Relaxed structures from a DFT study of interstitial H in amorphous In-Ga-Zn oxide (In:Ga:Zn = 10:1:1)

They can include metastable forms and reference structures, such as a clean host or a free molecule. Learned potentials proposed many of the starting structures, and made any amorphous part.

A periodic cell (Ga6HIn60O105Zn6, charge +1), relaxed in r2SCAN:
178
Lattice="13.3636 0 0 0 13.3636 0 0 0 13.3636" pbc="T T T"
O 0.424 1.802 0.028
In 4.184 12.623 0.002
In 6.342 9.99 0.142
In 4.242 3.317 0.205
In 10.635 3.59 0.298
O 3.413 8.163 0.251
O 0.857 6.146 0.603
In 8.155 6.435 0.623
O 11.097 1.577 0.931
O 4.274 5.523 0.902
O 1.39 9.925 0.913
O 2.236 12.998 0.867
In 7.608 3.311 1.087
O 12.515 4.143 1.053
Zn 8.247 12.628 1.188
O 6.712 8.183 1.279
O 4.553 10.643 1.255
O 2.524 3.084 1.371
O 10.326 9.766 1.419
In 12.744 9.771 1.388
In 2.675 6.765 1.589
O 7.874 1.182 1.744
O 7.425 10.975 1.748
O 5.633 2.89 1.836
O 4.654 0.071 1.901
In 12.92 2.182 1.974
O 7.135 5.173 1.962
O 10.053 12.75 2.04
O 9.573 3.388 2.236
In 2.706 1.163 2.302
In 2.81 10.024 2.39
In 13.117 5.673 2.5
Zn 5.196 4.702 2.598
O 12.62 7.969 2.612
In 8.268 9.179 2.578
O 8.898 7.144 2.653
In 9.815 1.323 2.817
Zn 5.505 7.909 2.821
In 6.126 1.064 2.905
O 12.567 11.145 2.906
O 3.636 8.158 3.027
In 5.564 11.27 2.986
In 10.52 11.112 3.147
O 0.806 1.108 3.244
O 1.633 6.334 3.339
H 13.312 8.2 3.274
O 0.445 3.846 3.429
Zn 10.732 7.559 3.383
O 11.384 5.786 3.653
O 11.614 2.186 3.762
O 5.572 6.209 3.831
O 6.461 9.393 3.843
O 3.581 11.362 3.832
In 7.687 5.962 3.933
O 1.416 9.321 3.901
O 6.654 12.592 4.034
O 4.085 3.803 4.088
O 9.901 9.194 4.067
In 10.507 3.993 4.163
O 3.436 1.072 4.33
In 2.215 4.567 4.331
In 0.242 10.8 4.623
O 8.499 4.255 4.698
O 9.138 1.212 4.885
O 6.111 1.637 4.881
In 0.114 2.316 4.901
Ga 3.041 12.739 4.921
In 2.59 7.91 4.96
O 10.231 11.62 5.118
Ga 4.488 2.472 5.317
O 1.269 12.374 5.437
O 3.115 5.984 5.743
In 7.662 2.715 5.812
In 5.212 5.732 5.892
O 6.986 6.982 5.902
In 6.298 9.016 5.905
O 12.391 9.831 5.935
Ga 9.601 13.106 5.931
In 6.239 12.811 6.036
O 1.315 3.749 6.093
O 11.326 3.794 6.142
In 10.262 9.683 6.133
O 0.91 7.404 6.243
O 5.81 3.745 6.325
O 4.141 8.816 6.261
O 4.076 12.532 6.436
O 13.334 1.41 6.793
Ga 12.866 8.32 6.885
O 8.305 9.137 6.856
O 8.143 12.588 6.935
O 3.637 2.265 6.979
O 11.128 7.62 7.019
O 6.059 10.798 7.02
In 11.168 2.049 7.231
O 10.797 0.043 7.322
In 1.594 5.675 7.328
O 9.018 5.413 7.371
In 11.15 5.519 7.441
In 0.657 12.71 7.384
O 8.834 2.356 7.506
In 3.912 10.588 7.522
O 6.158 0.909 7.582
In 1.602 2.527 7.867
In 8.09 7.158 7.879
O 5.087 5.727 7.971
O 1.833 10.87 8.092
In 4.202 0.507 8.205
O 13.104 5.164 8.22
O 10.313 10.417 8.16
In 8.038 10.82 8.16
In 4.724 3.679 8.285
O 2.069 0.441 8.508
O 13.05 8.81 8.644
O 2.617 4.282 8.727
In 7.924 0.786 8.756
In 8.639 3.954 8.939
O 2.385 6.967 8.862
In 4.517 7.381 9.02
O 6.511 7.96 8.971
O 11.665 2.257 9.209
In 10.955 12.169 9.245
O 12.992 12.527 9.167
O 4.123 12.049 9.263
In 1.599 8.893 9.38
In 11.128 8.853 9.448
O 3.792 9.336 9.369
O 10.641 4.852 9.471
O 8.943 12.429 9.524
O 6.407 3.458 9.571
O 4.129 2.027 9.726
O 9.207 8 9.708
O 0.809 2.534 9.927
In 12.583 4.107 10.012
O 7.005 10.55 9.953
In 2.08 12.006 10.014
O 8.085 5.604 10.077
Zn 13.077 0.888 10.161
O 8.811 2.208 10.207
O 6.698 0.229 10.4
In 2.39 5.524 10.537
Ga 10.53 2.016 10.693
In 5.004 10.747 10.652
O 11.725 7.248 10.785
In 7.393 8.515 10.803
O 4.467 6.101 10.883
In 9.89 6.237 10.927
O 1.049 10.362 10.896
O 11.002 10.449 10.939
In 6.399 4.998 11.047
O 11.299 0.358 11.094
In 2.526 1.946 11.065
In 5.799 1.874 11.074
O 1.369 0.162 11.326
O 1.71 7.751 11.338
In 7.848 12.025 11.317
O 0.442 5.124 11.427
O 11.334 3.327 11.713
Zn 12.741 10.719 11.719
O 5.485 8.978 11.806
O 3.322 11.29 11.868
O 2.766 3.86 11.995
In 13.265 7.106 12.172
O 6.88 6.672 12.264
O 8.221 9.821 12.3
O 4.147 1.31 12.442
O 5.986 11.801 12.432
O 6.091 3.456 12.474
In 2.324 9.516 12.459
In 10.203 9.26 12.712
In 4.916 7.098 12.771
O 9.707 7.211 12.809
O 9.017 12.768 12.808
O 12.39 8.987 12.883
Ga 0.844 0.005 13.127
O 8.825 4.467 13.125
O 12.778 12.126 13.155
In 10.973 13.198 13.178
In 1.006 3.955 13.262

A periodic cell (Ga6HIn60O105Zn6, charge +1), relaxed in HSE06:
178
Lattice="13.3636 0 0 0 13.3636 0 0 0 13.3636" pbc="T T T"
O 0.407 1.813 0.017
In 6.355 9.993 0.144
In 4.25 3.299 0.19
O 3.394 8.152 0.248
In 10.641 3.573 0.298
O 0.85 6.129 0.596
In 8.139 6.421 0.626
O 2.242 13.019 0.825
O 11.09 1.566 0.923
O 4.261 5.524 0.903
O 1.403 9.939 0.932
O 12.518 4.122 1.048
In 7.638 3.304 1.164
Zn 8.277 12.619 1.2
O 2.536 3.055 1.328
O 6.729 8.193 1.291
O 4.57 10.642 1.262
O 10.278 9.742 1.449
In 12.774 9.726 1.424
In 2.669 6.752 1.583
O 7.874 1.171 1.778
O 5.651 2.893 1.819
O 7.425 10.971 1.76
O 4.639 0.113 1.863
In 12.911 2.17 1.963
O 7.142 5.174 1.984
O 10.06 12.743 2.079
In 2.706 1.156 2.282
O 9.591 3.356 2.265
In 2.832 10.007 2.393
In 13.122 5.639 2.495
Zn 5.187 4.699 2.593
O 12.628 7.948 2.631
In 8.284 9.171 2.57
O 8.887 7.138 2.677
In 9.825 1.306 2.835
Zn 5.512 7.901 2.827
In 6.108 1.056 2.897
O 12.563 11.095 2.921
O 3.635 8.142 3.025
In 5.581 11.236 2.991
O 0.807 1.103 3.211
In 10.525 11.099 3.161
O 1.623 6.32 3.319
H 13.318 8.161 3.291
O 0.468 3.831 3.422
Zn 10.726 7.541 3.399
O 11.389 5.76 3.624
O 11.632 2.187 3.767
O 5.587 6.199 3.848
O 6.473 9.388 3.849
O 3.592 11.363 3.806
In 7.685 5.961 3.94
O 1.433 9.321 3.905
O 4.053 3.797 4.069
O 9.906 9.191 4.086
O 6.583 12.601 4.051
In 10.514 3.985 4.169
O 3.429 1.055 4.316
In 2.207 4.584 4.344
In 0.249 10.777 4.631
O 8.513 4.278 4.713
O 9.14 1.213 4.882
O 6.114 1.677 4.852
In 0.148 2.291 4.871
Ga 3.052 12.723 4.91
In 2.598 7.925 4.97
O 10.23 11.617 5.128
Ga 4.481 2.476 5.295
O 1.281 12.342 5.44
O 3.11 6 5.735
In 7.654 2.733 5.792
In 5.207 5.75 5.9
O 6.963 7.008 5.925
In 6.293 9.029 5.901
Ga 9.587 13.107 5.923
O 12.404 9.85 5.964
O 1.313 3.747 6.085
In 10.273 9.686 6.142
In 6.23 12.784 6.053
O 11.282 3.814 6.159
O 4.136 8.854 6.235
O 5.798 3.765 6.311
O 0.937 7.437 6.273
O 4.069 12.511 6.436
O 13.343 1.407 6.761
Ga 12.869 8.327 6.901
O 8.307 9.154 6.871
O 8.137 12.57 6.924
O 3.646 2.262 6.964
O 11.145 7.609 6.96
O 6.054 10.784 7.034
In 11.182 2.066 7.216
O 10.754 0.087 7.321
In 1.598 5.693 7.335
O 9.011 5.458 7.414
In 11.144 5.536 7.444
In 0.687 12.705 7.379
O 8.789 2.382 7.494
In 3.907 10.581 7.534
O 6.149 0.869 7.583
In 1.61 2.527 7.841
In 8.09 7.201 7.877
O 5.027 5.739 7.961
O 1.842 10.876 8.121
In 4.195 0.5 8.191
O 13.106 5.183 8.203
O 10.319 10.418 8.174
In 8.037 10.83 8.166
In 4.723 3.684 8.261
O 2.074 0.444 8.491
In 7.925 0.804 8.746
O 2.617 4.279 8.704
O 13.038 8.794 8.666
In 8.638 3.974 8.934
O 2.372 6.96 8.902
O 6.517 7.897 9.036
In 4.511 7.369 9.056
O 12.96 12.549 9.114
O 11.679 2.291 9.185
In 10.939 12.201 9.198
O 4.132 12.046 9.273
In 1.585 8.891 9.411
O 3.794 9.323 9.364
O 10.663 4.876 9.464
In 11.13 8.884 9.495
O 8.935 12.437 9.512
O 6.385 3.488 9.555
O 4.126 2.023 9.697
O 9.217 7.999 9.709
O 0.82 2.542 9.895
In 12.597 4.125 9.99
O 7.014 10.55 9.958
In 2.104 11.999 10.024
Zn 13.082 0.896 10.123
O 8.832 2.227 10.165
O 8.119 5.554 10.157
O 6.737 0.273 10.415
In 2.395 5.48 10.518
Ga 10.543 2.054 10.663
In 5.01 10.729 10.653
O 11.724 7.274 10.827
In 7.405 8.516 10.823
O 4.447 6.096 10.893
In 9.908 6.253 10.918
O 1.046 10.388 10.905
In 2.533 1.944 11.033
In 5.781 1.891 11.047
O 10.993 10.432 10.983
O 11.289 0.389 11.06
In 6.392 5 11.054
O 1.377 0.171 11.296
In 7.841 12.046 11.312
O 0.457 5.131 11.409
O 1.69 7.8 11.359
O 11.326 3.352 11.705
Zn 12.735 10.72 11.749
O 5.495 8.977 11.818
O 3.336 11.275 11.868
O 2.752 3.84 11.979
In 13.278 7.106 12.177
O 6.848 6.656 12.29
O 8.221 9.803 12.31
O 4.145 1.302 12.402
O 6.049 3.458 12.435
O 5.987 11.793 12.421
In 2.316 9.533 12.476
In 10.196 9.245 12.746
In 4.895 7.099 12.765
O 9.677 7.203 12.808
O 9.036 12.725 12.809
O 12.386 8.983 12.93
Ga 0.848 0.027 13.099
O 12.772 12.175 13.127
In 10.975 13.226 13.127
O 8.821 4.431 13.193
In 1.01 3.941 13.252
In 4.189 12.631 13.35

A periodic cell (Ga6HIn60O105Zn6, charge -1), relaxed in r2SCAN:
178
Lattice="13.3636 0 0 0 13.3636 0 0 0 13.3636" pbc="T T T"
O 0.462 1.892 0.002
In 6.404 10.025 0.149
In 4.288 3.356 0.161
In 10.667 3.616 0.313
O 3.412 8.201 0.262
O 0.959 6.141 0.554
In 8.131 6.443 0.644
O 1.446 10.114 0.712
O 2.3 13.114 0.835
O 11.141 1.605 0.937
O 4.33 5.545 0.889
O 12.533 4.2 1.05
In 7.659 3.309 1.118
O 4.591 10.683 1.199
Zn 8.314 12.587 1.216
O 6.678 8.197 1.295
O 2.581 3.129 1.351
O 9.988 9.788 1.463
In 2.719 6.736 1.577
In 13.091 9.366 1.648
O 7.929 1.169 1.757
O 5.668 2.865 1.795
O 7.366 11.024 1.785
O 4.701 0.053 1.915
In 12.961 2.243 1.964
O 7.132 5.148 1.985
O 10.129 12.731 2.047
O 12.197 7.581 2.106
In 2.87 9.979 2.205
In 2.763 1.221 2.31
O 9.603 3.378 2.255
In 13.03 5.727 2.549
Zn 5.214 4.678 2.598
In 8.246 9.186 2.612
O 8.826 7.117 2.668
In 9.864 1.301 2.823
In 6.179 1.054 2.898
Zn 5.509 7.899 2.871
O 12.611 10.963 2.917
O 3.634 8.15 3.04
In 5.535 11.292 2.987
In 10.597 11.028 3.112
O 0.851 1.163 3.223
O 1.631 6.305 3.3
Zn 10.688 7.493 3.293
O 1.202 9.155 3.301
O 0.42 3.872 3.426
O 11.639 2.169 3.763
O 5.572 6.184 3.85
O 3.526 11.289 3.777
O 11.36 5.762 3.89
O 6.438 9.402 3.89
O 4.034 3.729 3.994
In 7.695 5.934 3.98
O 6.652 12.589 4.049
O 9.9 9.13 4.097
In 10.497 3.954 4.211
O 3.459 1.016 4.331
In 2.208 4.559 4.313
In 0.428 10.57 4.591
O 8.477 4.196 4.703
In 2.263 7.854 4.787
O 9.164 1.199 4.888
O 6.118 1.65 4.864
In 0.116 2.319 4.895
Ga 3.036 12.677 4.891
O 10.19 11.581 5.079
Ga 4.488 2.476 5.284
O 1.26 12.296 5.382
O 3.083 6.04 5.691
H 2.097 9.465 5.686
In 7.638 2.704 5.851
In 5.192 5.839 5.917
O 7.068 6.956 5.901
O 12.437 9.74 5.89
Ga 9.646 13.084 5.915
In 6.417 9.021 5.968
In 6.274 12.809 6.044
O 1.341 3.724 6.077
O 0.636 7.11 6.07
In 10.305 9.666 6.118
O 11.35 3.734 6.173
O 5.764 3.787 6.263
O 4.086 12.482 6.405
O 0.001 1.386 6.775
O 4.503 8.602 6.781
O 3.644 2.259 6.949
Ga 12.822 8.216 6.858
O 8.36 9.135 6.911
O 6.138 10.861 7.021
O 8.19 12.631 6.962
O 11.064 7.606 7.112
In 11.198 1.998 7.245
In 1.584 5.657 7.301
In 0.685 12.68 7.336
O 10.847 13.362 7.308
O 9.038 5.375 7.378
In 11.173 5.487 7.424
O 8.848 2.348 7.516
O 6.182 0.942 7.555
In 3.976 10.572 7.56
In 1.613 2.519 7.855
In 8.169 7.147 7.92
O 5.097 5.726 7.984
O 1.88 10.887 8.108
In 4.218 0.511 8.162
In 4.73 3.686 8.242
O 13.115 5.122 8.221
O 10.375 10.423 8.162
In 8.112 10.848 8.175
O 2.094 0.436 8.462
O 13.076 8.751 8.596
In 7.962 0.775 8.744
O 2.628 4.3 8.704
O 2.387 7.022 8.768
In 4.536 7.532 8.775
In 8.672 3.949 8.962
O 6.579 7.893 9.041
O 13.044 12.55 9.142
O 11.682 2.265 9.216
O 4.177 12.073 9.236
In 11.024 12.132 9.318
In 1.602 8.931 9.356
O 6.431 3.487 9.519
O 10.669 4.875 9.49
In 11.179 8.861 9.475
O 3.777 9.386 9.492
O 9.002 12.433 9.544
O 4.162 2.037 9.687
O 9.257 8.008 9.73
O 0.833 2.543 9.905
O 7.045 10.561 9.947
In 12.607 4.117 10.026
In 2.107 12.031 10.002
O 8.124 5.596 10.096
Zn 13.112 0.895 10.153
O 8.832 2.203 10.218
O 6.735 0.243 10.385
In 2.42 5.616 10.495
Ga 10.554 2.016 10.701
In 5.056 10.798 10.659
In 7.436 8.528 10.833
O 4.465 6.181 10.863
O 11.752 7.282 10.853
O 1.053 10.389 10.872
In 5.851 1.917 11.031
In 2.571 2 11.041
In 6.347 5.083 10.955
In 9.917 6.253 10.951
O 11.102 10.463 10.962
O 11.326 0.362 11.085
O 1.428 0.217 11.301
O 1.715 7.758 11.301
In 7.898 12.038 11.328
O 0.472 5.159 11.402
O 11.348 3.331 11.72
O 5.523 9.034 11.837
O 3.36 11.361 11.832
Zn 12.818 10.71 11.901
O 2.806 3.903 11.96
In 13.289 7.14 12.235
O 6.889 6.692 12.26
In 2.405 9.535 12.348
O 8.279 9.863 12.29
O 4.208 1.347 12.409
O 6.101 3.524 12.399
O 6.032 11.841 12.423
In 4.93 7.15 12.752
O 9.665 7.231 12.809
In 10.258 9.254 12.816
O 9.046 12.814 12.824
O 12.423 9.044 13
Ga 0.896 0.094 13.107
O 12.836 12.267 13.115
In 1.051 4.018 13.249
O 8.851 4.476 13.16
In 11.01 13.219 13.196
In 4.226 12.672 13.347

A periodic cell (Ga6HIn60O105Zn6, charge -1), relaxed in HSE06:
178
Lattice="13.3636 0 0 0 13.3636 0 0 0 13.3636" pbc="T T T"
O 0.454 1.899 0.003
In 4.295 3.344 0.145
O 3.405 8.182 0.229
In 6.415 10.026 0.153
In 10.675 3.597 0.315
O 0.954 6.13 0.535
In 8.116 6.422 0.648
O 1.454 10.079 0.732
O 2.299 13.115 0.806
O 11.143 1.596 0.939
O 4.315 5.545 0.89
O 12.536 4.189 1.048
In 7.705 3.301 1.233
O 4.6 10.68 1.21
Zn 8.334 12.585 1.226
O 2.599 3.096 1.316
O 6.693 8.21 1.311
O 9.969 9.775 1.48
In 2.71 6.736 1.555
In 13.096 9.358 1.659
O 7.933 1.159 1.805
O 5.692 2.871 1.777
O 7.367 11.02 1.795
O 4.687 0.088 1.879
In 12.959 2.244 1.961
O 7.14 5.153 2.018
O 12.223 7.581 2.128
O 10.134 12.728 2.071
In 2.874 9.988 2.218
In 2.763 1.207 2.289
O 9.633 3.343 2.296
In 13.03 5.713 2.542
Zn 5.204 4.681 2.589
In 8.24 9.171 2.615
O 8.819 7.113 2.683
In 6.158 1.047 2.892
In 9.886 1.281 2.85
Zn 5.497 7.898 2.871
O 12.585 10.945 2.911
O 3.616 8.146 3.01
In 5.547 11.262 2.991
In 10.58 11.02 3.118
O 0.855 1.158 3.197
O 1.626 6.306 3.28
Zn 10.688 7.485 3.288
O 1.203 9.195 3.326
O 0.443 3.866 3.416
O 11.663 2.172 3.78
O 3.541 11.295 3.762
O 11.363 5.738 3.855
O 5.576 6.187 3.86
O 6.436 9.397 3.902
O 4.014 3.735 3.989
In 7.689 5.946 3.996
O 9.893 9.134 4.108
O 6.582 12.599 4.063
In 10.508 3.949 4.228
O 3.454 1.004 4.319
In 2.203 4.577 4.319
In 0.388 10.591 4.585
O 8.491 4.224 4.717
O 6.125 1.689 4.836
In 2.24 7.852 4.769
O 9.176 1.197 4.888
In 0.158 2.296 4.869
Ga 3.048 12.665 4.889
O 10.203 11.583 5.088
Ga 4.487 2.483 5.269
O 1.272 12.267 5.395
O 3.072 6.052 5.68
H 2.184 9.421 5.7
In 7.635 2.725 5.83
In 5.181 5.844 5.912
O 7.054 6.969 5.908
O 12.44 9.745 5.899
Ga 9.645 13.087 5.917
In 6.418 9.029 5.973
O 1.342 3.718 6.065
O 0.635 7.117 6.08
In 10.306 9.672 6.121
In 6.269 12.789 6.059
O 11.301 3.755 6.204
O 5.754 3.799 6.252
O 4.079 12.463 6.412
O 0.016 1.384 6.75
O 4.541 8.622 6.831
O 3.652 2.257 6.938
Ga 12.822 8.22 6.868
O 8.354 9.145 6.923
O 6.146 10.86 7.028
O 8.189 12.623 6.955
O 11.07 7.605 7.096
In 11.224 2.009 7.238
O 10.818 0.037 7.316
In 1.583 5.67 7.302
In 0.713 12.675 7.343
O 9.031 5.412 7.426
In 11.165 5.501 7.447
O 8.8 2.369 7.505
O 6.17 0.901 7.557
In 3.979 10.57 7.58
In 1.625 2.52 7.836
In 8.165 7.179 7.918
O 5.042 5.734 7.961
O 1.893 10.891 8.134
In 4.212 0.504 8.154
In 4.724 3.694 8.221
O 13.115 5.134 8.211
O 10.367 10.425 8.16
In 8.11 10.86 8.178
O 2.1 0.437 8.452
O 13.071 8.751 8.606
In 7.964 0.786 8.731
O 2.623 4.303 8.685
O 2.378 7.024 8.784
In 4.534 7.534 8.779
In 8.663 3.958 8.96
O 6.583 7.818 9.1
O 13.016 12.563 9.102
O 11.699 2.287 9.202
O 4.187 12.071 9.25
In 11.012 12.134 9.311
In 1.595 8.933 9.372
O 6.413 3.513 9.493
O 10.689 4.887 9.494
In 11.178 8.879 9.488
O 3.778 9.38 9.504
O 8.993 12.438 9.537
O 4.154 2.038 9.661
O 9.262 8.004 9.729
O 0.846 2.543 9.877
In 12.622 4.123 10.01
O 7.052 10.558 9.951
In 2.134 12.024 10.017
Zn 13.117 0.895 10.123
O 8.855 2.211 10.178
O 8.156 5.538 10.179
O 6.767 0.284 10.396
In 2.42 5.601 10.478
Ga 10.567 2.041 10.679
In 5.062 10.778 10.666
In 7.447 8.53 10.847
In 6.335 5.092 10.945
O 4.448 6.177 10.859
In 9.932 6.266 10.94
O 11.743 7.311 10.879
O 1.06 10.404 10.88
O 11.109 10.472 10.944
In 5.83 1.934 11.001
In 2.575 2 11.019
O 11.32 0.384 11.069
O 1.435 0.221 11.282
O 1.696 7.783 11.304
In 7.89 12.059 11.322
O 0.48 5.165 11.383
O 11.341 3.345 11.718
O 5.545 9.032 11.848
O 3.373 11.343 11.838
O 2.786 3.889 11.948
Zn 12.809 10.71 11.904
In 13.295 7.142 12.225
O 6.033 3.536 12.336
O 6.866 6.677 12.283
O 8.291 9.841 12.296
O 4.202 1.335 12.376
In 2.396 9.539 12.356
O 6.036 11.831 12.416
In 4.916 7.144 12.73
O 9.649 7.206 12.814
In 10.25 9.222 12.848
O 9.062 12.777 12.825
O 12.406 9.048 13.019
Ga 0.896 0.108 13.088
O 12.829 12.293 13.094
In 1.056 4.01 13.24
O 8.845 4.431 13.241
In 11.01 13.24 13.166
In 4.229 12.678 13.332

A periodic cell (Ga6HIn60O105Zn6, charge +1), relaxed in r2SCAN:
178
Lattice="13.3636 0 0 0 13.3636 0 0 0 13.3636" pbc="T T T"
O 0.423 1.882 0.024
In 6.418 9.981 0.13
In 4.241 3.324 0.185
In 10.628 3.602 0.309
O 3.415 8.144 0.252
O 0.874 6.169 0.592
In 8.132 6.405 0.648
O 2.282 13.085 0.847
O 11.096 1.584 0.942
O 4.297 5.512 0.901
O 1.507 10.028 0.857
In 7.61 3.282 1.102
O 12.482 4.201 1.073
O 4.621 10.634 1.224
Zn 8.266 12.601 1.178
O 6.693 8.148 1.282
O 2.538 3.122 1.378
O 10.065 9.559 1.379
In 2.684 6.715 1.581
H 10.623 8.794 1.644
O 7.898 1.148 1.747
In 13.158 9.315 1.689
O 5.631 2.848 1.822
O 7.464 10.945 1.768
O 4.706 0.011 1.921
In 12.919 2.234 1.982
O 7.109 5.134 1.977
O 10.086 12.686 2.02
In 2.716 1.204 2.313
O 9.567 3.371 2.259
O 12.107 7.67 2.258
In 2.918 10.017 2.345
Zn 5.173 4.653 2.603
In 13.005 5.746 2.557
O 8.837 7.089 2.734
In 8.176 9.113 2.668
In 9.831 1.283 2.81
Zn 5.493 7.856 2.828
O 12.541 10.931 2.838
In 6.154 1.048 2.913
O 3.631 8.124 3.011
In 5.59 11.307 2.961
In 10.533 11.051 3.126
O 0.807 1.143 3.239
O 1.595 6.349 3.325
O 0.39 3.874 3.424
Zn 10.649 7.414 3.554
O 1.367 9.319 3.699
O 11.603 2.147 3.77
O 5.543 6.166 3.842
O 3.618 11.328 3.836
O 6.397 9.38 3.857
O 4.026 3.759 4.049
O 11.393 5.725 3.975
In 7.646 5.883 3.971
O 6.704 12.577 4.048
O 9.886 9.178 4.061
In 10.463 3.921 4.218
O 3.429 1.041 4.322
In 2.174 4.569 4.304
In 0.238 10.771 4.58
O 8.448 4.179 4.726
O 9.129 1.183 4.878
O 6.072 1.613 4.885
In 0.088 2.333 4.907
In 2.525 7.898 4.884
Ga 3.046 12.707 4.905
O 10.258 11.608 5.093
Ga 4.453 2.464 5.304
O 1.276 12.322 5.415
O 3.088 5.98 5.712
In 7.612 2.656 5.847
In 5.174 5.743 5.907
O 6.96 6.974 5.914
In 6.261 9.001 5.921
Ga 9.606 13.08 5.92
O 12.413 9.863 5.957
In 6.237 12.782 6.04
O 1.304 3.748 6.086
In 10.271 9.686 6.127
O 11.334 3.732 6.174
O 0.918 7.428 6.22
O 4.091 8.821 6.226
O 5.764 3.743 6.308
O 4.074 12.52 6.428
O 13.34 1.386 6.785
O 8.307 9.134 6.84
Ga 12.865 8.32 6.865
O 8.147 12.564 6.929
O 3.621 2.254 6.973
O 11.121 7.633 6.981
O 6.048 10.78 7.034
In 11.173 2 7.247
O 10.795 0.006 7.323
O 9.033 5.414 7.349
In 1.602 5.689 7.317
In 11.164 5.516 7.383
In 0.662 12.695 7.364
O 8.829 2.34 7.511
In 3.896 10.579 7.518
O 6.171 0.905 7.569
In 1.597 2.522 7.853
In 8.102 7.158 7.87
O 5.066 5.732 7.979
O 1.823 10.859 8.096
In 4.204 0.506 8.191
O 13.104 5.204 8.202
O 10.321 10.424 8.157
In 8.049 10.809 8.155
In 4.708 3.681 8.279
O 2.072 0.433 8.491
O 13.051 8.742 8.641
O 2.607 4.29 8.723
In 7.936 0.776 8.759
In 8.653 3.96 8.922
O 2.385 6.983 8.853
In 4.517 7.388 9.036
O 6.517 7.96 8.96
O 11.658 2.287 9.212
O 13.011 12.545 9.16
O 4.122 12.05 9.25
In 10.982 12.161 9.28
In 1.594 8.911 9.376
In 11.139 8.876 9.424
O 3.8 9.343 9.382
O 6.408 3.466 9.549
O 10.665 4.912 9.463
O 8.962 12.424 9.524
O 4.138 2.03 9.711
O 9.221 8.005 9.697
O 0.805 2.551 9.907
O 7.021 10.552 9.949
In 12.59 4.122 9.994
In 2.075 12.025 10.015
O 8.086 5.609 10.054
Zn 13.085 0.901 10.16
O 8.808 2.227 10.205
O 6.708 0.226 10.398
In 2.374 5.557 10.536
In 5.028 10.77 10.643
Ga 10.527 2.041 10.696
In 7.401 8.515 10.79
O 4.464 6.117 10.888
In 9.884 6.228 10.931
O 1.066 10.372 10.905
O 11.102 10.456 10.945
In 2.536 1.987 11.047
In 6.395 5.005 11.027
O 11.635 7.424 10.953
O 11.294 0.38 11.07
In 5.815 1.884 11.057
O 1.399 0.21 11.314
O 1.708 7.758 11.33
In 7.879 12.024 11.314
O 0.41 5.173 11.414
O 11.316 3.361 11.713
O 5.505 8.991 11.81
Zn 12.813 10.718 11.893
O 3.357 11.32 11.859
O 2.745 3.89 11.991
In 13.268 7.154 12.221
O 6.891 6.667 12.256
O 8.298 9.794 12.267
O 4.168 1.33 12.429
In 2.398 9.516 12.412
O 6.034 11.8 12.437
O 6.083 3.47 12.454
In 10.306 9.138 12.555
In 4.94 7.104 12.782
O 9.688 7.145 12.835
O 9.041 12.772 12.806
O 12.454 9.05 13.046
Ga 0.879 0.091 13.12
O 8.8 4.436 13.14
O 12.824 12.257 13.115
In 10.998 13.22 13.16
In 0.987 4.011 13.272
In 4.22 12.644 13.357
